Relaxed surfaces of UPtSi (C2/m)

Miller indices refer to the conventional cell with roughly a = 10.1 Å, b = 4.3 Å, c = 6.9 Å, beta = 131.3°. A slab's termination, or an adsorbate's site, needn't be the most stable one. Unless it was free, the lattice is the bulk crystal's, which may come from another functional.

A (20-1) slab (8 Pt, 8 Si and 8 U atoms), relaxed in r2SCAN:
24
Lattice="4.2972 0 0 0 10.4901 0 0 0 23.4141" pbc="T T F"
U 0 3.854 7.686
U 2.149 9.099 7.686
Si 0 0.721 7.796
Si 2.149 5.966 7.796
Pt 2.149 1.759 8.386
Pt 0 7.004 8.386
Pt 2.149 4.244 9.814
Pt 0 9.489 9.814
U 0 2.089 10.548
U 2.149 7.334 10.548
Si 0 5.145 10.624
Si 2.149 10.391 10.624
Si 2.149 0.932 12.79
Si 0 6.177 12.79
U 2.149 3.988 12.866
U 0 9.233 12.866
Pt 0 1.833 13.6
Pt 2.149 7.078 13.6
Pt 0 4.318 15.028
Pt 2.149 9.563 15.028
Si 0 0.111 15.618
Si 2.149 5.356 15.618
U 2.149 2.224 15.728
U 0 7.469 15.728

A (11-2) slab (24 Pt, 24 Si and 24 U atoms), relaxed in r2SCAN:
72
Lattice="5.5485 0 0 -0.9498 15.9714 0 0 0 29.8666" pbc="T T F"
Pt 4.427 6.44 8.107
Pt 1.177 14.425 8.107
U 3.324 1.264 8.242
U 0.075 9.25 8.242
Si 0.741 2.727 8.326
Si 3.041 10.713 8.326
Si 4.384 4.06 8.49
U 1.579 5.561 8.52
Si 1.135 12.046 8.49
U 3.879 13.546 8.52
Pt 0.402 0.411 8.967
Pt 2.701 8.396 8.967
Pt 2.741 3.455 10.281
Pt -0.508 11.441 10.281
U 4.095 6.283 10.863
Si 1.45 7.808 10.931
U 0.846 14.269 10.863
Si 3.75 15.793 10.931
Si 2.733 1.152 11.184
Si -0.516 9.138 11.184
U -0.061 2.731 11.265
U 2.238 10.717 11.265
Pt 1.239 5.477 11.639
Pt 3.538 13.463 11.639
Pt 1.108 0.481 12.92
Pt 3.407 8.466 12.92
U 2.498 3.233 13.364
U 4.797 11.218 13.364
Si -0.174 4.88 13.57
Si 2.125 12.865 13.57
Si 3.325 6.131 13.757
Si 0.076 14.116 13.757
U 0.6 7.795 13.869
U 2.899 15.781 13.869
Pt 5.234 2.546 14.348
Pt 1.985 10.532 14.348
Pt 1.748 5.482 15.519
Pt 4.048 13.467 15.519
U 0.833 0.232 15.998
U 3.133 8.218 15.998
Si 3.657 1.897 16.11
Si 0.408 9.883 16.11
Si 1.608 3.148 16.297
Si 3.907 11.134 16.297
U 4.484 4.795 16.502
U 1.235 12.78 16.502
Pt 0.326 7.547 16.947
Pt 2.625 15.533 16.947
Pt 0.194 2.551 18.227
Pt 2.494 10.536 18.227
U 1.495 5.296 18.601
U 3.794 13.282 18.601
Si 4.248 6.875 18.683
Si 0.999 14.861 18.683
Si 5.532 0.22 18.936
Si 2.282 8.206 18.936
U 2.886 1.744 19.003
U -0.363 9.73 19.003
Pt 4.241 4.572 19.586
Pt 0.992 12.558 19.586
Pt 1.032 7.617 20.9
Pt 3.331 15.603 20.9
U -0.146 2.467 21.346
U 2.153 10.453 21.346
Si 2.598 3.968 21.376
Si -0.651 11.953 21.376
Si 0.692 5.301 21.54
Si 2.992 13.286 21.54
U 3.658 6.764 21.624
U 0.409 14.749 21.624
Pt 2.555 1.588 21.76
Pt 4.855 9.574 21.76
